Relaxed structures from a DFT study of these cases:
- HfCl4 adsorbed on a full inhibitor layer of aniline (bound by aniline + OH* → C6H6N* + H2O; 4.2 per nm²), less one molecule per cell, on amorphous HfO2 with 6.7 OH per nm²
- the reaction O-H* + HfCl4 → O-HfCl3* + HCl at a full inhibitor layer of aniline (bound by aniline + OH* → C6H6N* + H2O; 4.2 per nm²), less one molecule per cell, on amorphous HfO2 with 6.7 OH per nm²
- the reaction HfCl4 → HfCl3* + Cl* at a full inhibitor layer of aniline (bound by aniline + OH* → C6H6N* + H2O; 4.2 per nm²) on amorphous HfO2 with 6.7 OH per nm²
- the reaction [C6H6N]* + HfCl4 → Cl* + [C6H6N]HfCl3 at a full inhibitor layer of aniline (bound by aniline + OH* → C6H6N* + H2O; 4.2 per nm²), less one molecule per cell, on amorphous HfO2 with 6.7 OH per nm²
- the reaction O-H* + HfCl4 → O-HfCl3* + HCl at a full inhibitor layer of aniline (bound by aniline + OH* → C6H6N* + H2O; 4.2 per nm²) on amorphous HfO2 with 6.7 OH per nm²
- HfCl4 adsorbed on a full inhibitor layer of aniline (bound by aniline + OH* → C6H6N* + H2O; 4.2 per nm²) on amorphous HfO2 with 6.7 OH per nm²
- the reaction [C6H6N]* + HfCl4 → Cl* + [C6H6N]HfCl3 at a full inhibitor layer of aniline (bound by aniline + OH* → C6H6N* + H2O; 4.2 per nm²) on amorphous HfO2 with 6.7 OH per nm²

They can include metastable forms and reference structures, such as a clean host or a free molecule. Learned potentials proposed many of the starting structures, and made any amorphous part.

A slab (C24Cl3H33Hf29N4O59), relaxed in r2SCAN+rVV10 with the first 49 atoms held:
152
Lattice="11.0452 0 0 -0.3012 10.8186 0 0 0 30" pbc="T T F"
H 3.936 6.808 6
O 4.147 7.473 6.655
H 0.503 1.544 7.021
H 2.618 3.776 7.005
O 1.034 0.885 7.479
O 1.971 3.436 7.627
H 6.892 8.544 7.691
O 1.544 9.102 7.87
O 9.528 8.735 8.066
Hf 3.057 7.979 8.209
H 4.377 10.627 8.22
O 2.018 6.307 8.3
O 4.565 9.685 8.312
O 6.901 8.257 8.61
Hf -0.088 9.996 8.559
O 10.165 4.413 8.75
Hf 2.333 1.742 8.914
O 4.261 1.958 8.916
Hf 1.026 4.792 8.981
H 6.879 6.044 8.958
O 9.872 0.572 9.287
O 6.962 5.309 9.578
O 7.571 2.533 9.751
Hf 8.725 8.243 9.782
O 1.72 0.124 9.932
Hf 5.617 9.168 10.042
O 1.548 3.061 10.13
Hf 8.717 4.309 10.109
O 3.958 7.954 10.117
Hf 5.618 2.347 10.356
O 9.403 6.454 10.389
O 10.53 9.066 10.431
O 5.564 0.263 10.567
Hf 8.797 1.012 10.78
O 7.66 9.826 10.836
O 0.983 5.385 10.872
O 5.046 4.194 10.951
O 6.887 7.56 10.973
O 9.74 2.813 11.216
Hf 6.206 5.764 11.69
O 1.466 8.172 11.661
Hf 0.733 10.249 11.7
Hf -0.152 6.857 11.828
Hf 0.517 3.438 11.92
O 7.726 4.499 11.956
O 4.279 2.079 12.061
O 6.846 1.814 12.203
Hf 3.387 7.977 12.179
O 5.192 9.052 12.168
O 9.97 0.177 12.249
O 1.007 1.487 12.344
O 4.173 6.122 12.344
O 2.797 10.178 12.547
Hf 5.166 0.297 12.644
O 10.257 5.044 12.579
Hf 4.05 3.968 12.813
O 9.406 8.102 12.796
Hf 7.367 8.694 12.77
O 2.077 4.009 13.144
O 6.733 6.891 13.477
Hf 7.467 3.14 13.588
O 5.797 4.319 13.627
O 6.692 10.459 13.554
O 0.445 9.907 13.717
O 0.418 6.828 13.909
Hf 10.755 1.058 13.967
O -0.059 3.152 14.129
O 8.842 1.728 14.286
O 3.039 8.129 14.274
O 4.444 0.095 14.544
Hf 10.181 5.103 14.551
Hf 10.153 8.603 14.736
O 8.254 4.697 14.816
Hf 2.24 10.084 14.759
O 3.845 2.82 14.894
O 7.924 8.737 14.878
O 6.523 1.935 15.016
Hf 1.855 3.274 15.048
H 5.711 4.938 15.035
O 1.569 1.224 15.066
O 3.215 5.261 15.126
Hf 7.911 0.143 15.225
O 9.629 10.523 15.33
Hf 7.466 6.667 15.397
Hf 1.905 6.838 15.364
O 9.489 6.807 15.544
O 0.724 5.04 15.813
O 0.96 8.629 15.838
O 5.814 5.381 15.948
Hf 4.885 1.469 15.961
O 6.476 0.163 16.735
N 3.156 10.617 16.82
H 3.895 9.92 16.945
Hf 4.091 4.903 16.96
H 9.303 8.715 17.14
O 2.323 3.497 17.163
H 1.056 0.87 17.336
O 2.365 6.192 17.344
N 6.975 7.411 17.296
Cl 10.34 3.118 17.353
H 7.397 3.743 17.486
H 6.222 10.43 17.537
H 2.221 2.682 17.699
H 6.152 6.985 17.722
N 4.847 2.867 17.76
C 8.578 9.172 17.796
Hf 0.851 5.009 17.954
C 7.374 8.491 18.048
C 2.896 0.051 18.092
C 1.651 0.684 18.223
H 9.855 10.817 18.228
H 4.03 2.535 18.272
C 7.119 3.482 18.503
C 8.921 10.331 18.475
N 4.73 5.789 18.712
Cl 10.33 6.584 18.68
C 5.856 2.957 18.773
H 5.618 5.312 18.895
C 6.575 8.999 19.094
H 2.638 7.459 19.152
H 4.261 10.061 19.174
H 8.952 4.183 19.344
C 3.303 10.559 19.257
H 5.67 8.464 19.365
C 8.401 0.026 19.472
C 1.154 1.002 19.485
H 0.196 1.501 19.562
C 8 3.718 19.554
C 6.942 10.143 19.796
C 4.368 6.421 19.906
H 8.657 0.939 19.991
C 3.237 7.239 20.023
C 5.525 2.619 20.09
Cl 1.607 4.221 20.053
H 4.534 2.236 20.305
C 3.097 0.056 20.507
C 1.871 0.697 20.634
H 6.298 10.503 20.592
C 7.675 3.377 20.859
H 6.054 5.613 20.969
C 6.433 2.808 21.119
C 5.156 6.218 21.05
C 2.868 7.75 21.26
H 1.966 8.346 21.326
H 3.37 10.613 21.389
H 1.482 0.96 21.608
H 8.382 3.567 21.658
H 6.15 2.543 22.132
C 4.796 6.759 22.273
C 3.633 7.514 22.394
H 5.422 6.578 23.139
H 3.333 7.915 23.355

A slab (C24Cl4H34Hf29N4O59), relaxed in r2SCAN+rVV10 with the first 49 atoms held:
154
Lattice="11.0452 0 0 -0.3012 10.8186 0 0 0 30" pbc="T T F"
H 3.936 6.808 6
O 4.147 7.473 6.655
H 0.503 1.544 7.021
H 2.618 3.776 7.005
O 1.034 0.885 7.479
O 1.971 3.436 7.627
H 6.892 8.544 7.691
O 1.544 9.102 7.87
O 9.528 8.735 8.066
Hf 3.057 7.979 8.209
H 4.377 10.627 8.22
O 2.018 6.307 8.3
O 4.565 9.685 8.312
O 6.901 8.257 8.61
Hf -0.088 9.996 8.559
O 10.165 4.413 8.75
Hf 2.333 1.742 8.914
O 4.261 1.958 8.916
Hf 1.026 4.792 8.981
H 6.879 6.044 8.958
O 9.872 0.572 9.287
O 6.962 5.309 9.578
O 7.571 2.533 9.751
Hf 8.725 8.243 9.782
O 1.72 0.124 9.932
Hf 5.617 9.168 10.042
O 1.548 3.061 10.13
Hf 8.717 4.309 10.109
O 3.958 7.954 10.117
Hf 5.618 2.347 10.356
O 9.403 6.454 10.389
O 10.53 9.066 10.431
O 5.564 0.263 10.567
Hf 8.797 1.012 10.78
O 7.66 9.826 10.836
O 0.983 5.385 10.872
O 5.046 4.194 10.951
O 6.887 7.56 10.973
O 9.74 2.813 11.216
Hf 6.206 5.764 11.69
O 1.466 8.172 11.661
Hf 0.733 10.249 11.7
Hf -0.152 6.857 11.828
Hf 0.517 3.438 11.92
O 7.726 4.499 11.956
O 4.279 2.079 12.061
O 6.846 1.814 12.203
Hf 3.387 7.977 12.179
O 5.192 9.052 12.168
O 9.953 0.174 12.261
O 0.978 1.474 12.326
O 4.155 6.106 12.332
Hf 5.17 0.301 12.648
O 10.267 5.039 12.558
O 2.808 10.163 12.551
Hf 4.002 4.001 12.713
O 9.408 8.09 12.785
Hf 7.369 8.691 12.773
O 2.099 3.807 13.216
O 6.708 6.878 13.475
Hf 7.444 3.109 13.623
O 5.702 4.208 13.635
O 6.67 10.451 13.555
O 0.443 9.913 13.706
O 0.447 6.795 13.916
Hf 10.779 1.076 13.981
O 8.844 1.723 14.241
O -0.057 3.182 14.165
O 3.036 8.101 14.261
O 4.397 0.248 14.522
Hf 10.184 5.121 14.533
O 8.256 4.697 14.74
Hf 10.155 8.613 14.735
Hf 2.246 10.13 14.734
O 7.934 8.746 14.856
O 1.631 1.215 15.036
H 5.721 4.858 14.954
O 6.541 1.907 15.098
Hf 7.94 0.138 15.201
Hf 1.821 3.322 15.232
O 3.024 5.136 15.153
O 9.638 10.525 15.333
Hf 7.448 6.651 15.4
Hf 1.938 6.891 15.422
O 9.469 6.818 15.495
O 3.799 2.861 15.579
O 0.953 8.658 15.818
O 5.827 5.294 15.875
O 0.598 5.072 15.999
Hf 4.968 1.32 16.15
H 3.995 9.586 16.747
O 6.63 0.076 16.81
N 3.316 10.352 16.781
Hf 4.187 4.69 16.911
Cl 10.546 2.452 17.091
O 3.184 6.606 17.113
N 6.815 7.49 17.197
H 9.376 8.29 17.187
H 1.591 1.042 17.538
O 2.146 3.872 17.535
H 6.002 7.056 17.637
H 6.419 10.312 17.591
C 8.743 8.815 17.891
N 4.735 2.554 17.975
H 7.378 2.791 18.028
Hf 0.114 4.72 18.019
Cl 8.822 5.148 18.039
H 3.097 7.034 17.974
C 7.416 8.386 18.061
C 2.726 10.36 18.064
H 2.24 3.147 18.171
C 2.008 0.454 18.347
H 3.811 2.246 18.283
Cl 0.577 6.991 18.542
H 10.349 10.048 18.543
H 6.107 5.06 18.618
N 5.134 5.365 18.65
C 9.316 9.771 18.713
H 3.93 8.78 18.872
C 6.939 2.628 19.008
C 5.561 2.462 19.127
C 3.156 9.509 19.083
C 6.719 8.935 19.158
H 5.731 8.562 19.387
C 1.465 0.532 19.625
H 2.715 5.66 19.711
H 0.661 1.233 19.812
C 8.594 10.337 19.755
C 4.852 5.792 19.938
H 8.81 2.78 20.032
C 7.296 9.893 19.984
C 7.743 2.622 20.139
Cl 0.512 3.88 20.204
H 9.341 0.27 20.393
C 5.006 2.244 20.39
C 3.528 5.928 20.374
C 2.621 9.596 20.361
H 3.932 2.112 20.489
H 6.912 5.975 20.536
C 1.627 10.526 20.643
H 6.717 10.299 20.805
C 5.879 6.083 20.853
H 2.981 8.923 21.129
C 7.19 2.419 21.397
C 5.818 2.22 21.514
H 1.202 10.591 21.636
C 3.237 6.339 21.667
H 2.199 6.414 21.972
C 5.581 6.496 22.14
H 7.821 2.421 22.277
H 5.371 2.063 22.489
C 4.26 6.633 22.561
H 6.393 6.712 22.826
H 4.034 6.948 23.572

A slab (C18ClH28Hf28N3O59), relaxed in r2SCAN+rVV10 with the first 49 atoms held:
137
Lattice="11.0452 0 0 -0.3012 10.8186 0 0 0 30" pbc="T T F"
H 3.936 6.808 6
O 4.147 7.473 6.655
H 0.503 1.544 7.021
H 2.618 3.776 7.005
O 1.034 0.885 7.479
O 1.971 3.436 7.627
H 6.892 8.544 7.691
O 1.544 9.102 7.87
O 9.528 8.735 8.066
Hf 3.057 7.979 8.209
H 4.377 10.627 8.22
O 2.018 6.307 8.3
O 4.565 9.685 8.312
O 6.901 8.257 8.61
Hf -0.088 9.996 8.559
O 10.165 4.413 8.75
Hf 2.333 1.742 8.914
O 4.261 1.958 8.916
Hf 1.026 4.792 8.981
H 6.879 6.044 8.958
O 9.872 0.572 9.287
O 6.962 5.309 9.578
O 7.571 2.533 9.751
Hf 8.725 8.243 9.782
O 1.72 0.124 9.932
Hf 5.617 9.168 10.042
O 1.548 3.061 10.13
Hf 8.717 4.309 10.109
O 3.958 7.954 10.117
Hf 5.618 2.347 10.356
O 9.403 6.454 10.389
O 10.53 9.066 10.431
O 5.564 0.263 10.567
Hf 8.797 1.012 10.78
O 7.66 9.826 10.836
O 0.983 5.385 10.872
O 5.046 4.194 10.951
O 6.887 7.56 10.973
O 9.74 2.813 11.216
Hf 6.206 5.764 11.69
O 1.466 8.172 11.661
Hf 0.733 10.249 11.7
Hf -0.152 6.857 11.828
Hf 0.517 3.438 11.92
O 7.726 4.499 11.956
O 4.279 2.079 12.061
O 6.846 1.814 12.203
Hf 3.387 7.977 12.179
O 5.192 9.052 12.168
O 9.968 0.187 12.261
O 1.003 1.494 12.353
O 4.177 6.125 12.354
Hf 5.157 0.297 12.648
O 10.281 5.037 12.588
O 2.79 10.19 12.555
Hf 4.044 3.951 12.816
O 9.395 8.111 12.798
Hf 7.369 8.689 12.762
O 2.071 4.033 13.151
O 6.745 6.888 13.478
O 6.7 10.459 13.518
Hf 7.481 3.153 13.569
O 5.806 4.336 13.617
O 0.438 9.913 13.728
O 0.381 6.873 13.903
Hf 10.775 1.07 13.986
O -0.052 3.153 14.2
O 2.986 8.107 14.248
O 8.849 1.753 14.3
O 4.457 0.045 14.562
Hf 10.239 5.148 14.57
Hf 10.135 8.617 14.744
O 3.869 2.813 14.796
O 8.289 4.705 14.816
Hf 2.232 10.09 14.771
O 7.92 8.744 14.893
O 6.494 1.905 14.953
H 5.716 4.954 14.979
O 1.576 1.228 15.081
Hf 1.871 3.349 15.098
Hf 7.894 0.159 15.182
O 3.202 5.216 15.191
Hf 7.481 6.662 15.393
Hf 1.879 6.832 15.372
O 9.613 10.539 15.37
O 9.497 6.829 15.593
O 0.758 5.035 15.806
Hf 4.853 1.502 15.924
O 5.815 5.393 15.906
O 0.944 8.623 15.862
H 7.576 3.5 16.6
O 6.513 0.159 16.726
N 3.122 10.675 16.848
Hf 4.141 4.905 16.95
H 3.868 10.005 17.044
O 2.596 3.455 17.124
O 2.957 6.701 17.174
H 0.917 0.705 17.258
N 6.952 7.354 17.307
H 9.425 8.343 17.427
H 6.277 10.409 17.513
N 5.174 2.944 17.658
C 7.598 3.35 17.668
H 6.116 6.948 17.712
H 9.688 3.796 17.819
H 2.234 2.963 17.874
H 2.898 7.121 18.036
C 2.855 0.265 18.072
C 1.544 0.758 18.139
C 7.395 8.364 18.131
C 8.711 8.852 18.063
C 6.419 3.038 18.347
H 4.49 2.66 18.363
C 8.788 3.523 18.364
H 10.167 10.211 18.808
C 9.137 9.887 18.879
C 6.538 8.957 19.086
C 3.624 0.285 19.248
Cl 4.607 5.629 19.246
H 5.533 8.559 19.198
H 4.338 10.72 19.22
C 1.057 1.317 19.318
H 0.041 1.698 19.336
C 6.472 2.869 19.733
C 8.829 3.382 19.746
C 8.278 10.477 19.799
C 6.98 9.99 19.905
H 5.558 2.644 20.274
H 9.75 3.548 20.291
H 8.916 0.471 20.429
C 3.122 0.823 20.425
C 7.662 3.045 20.423
C 1.841 1.364 20.465
H 6.302 10.42 20.635
H 3.743 0.829 21.314
H 1.455 1.799 21.379
H 7.672 2.934 21.501
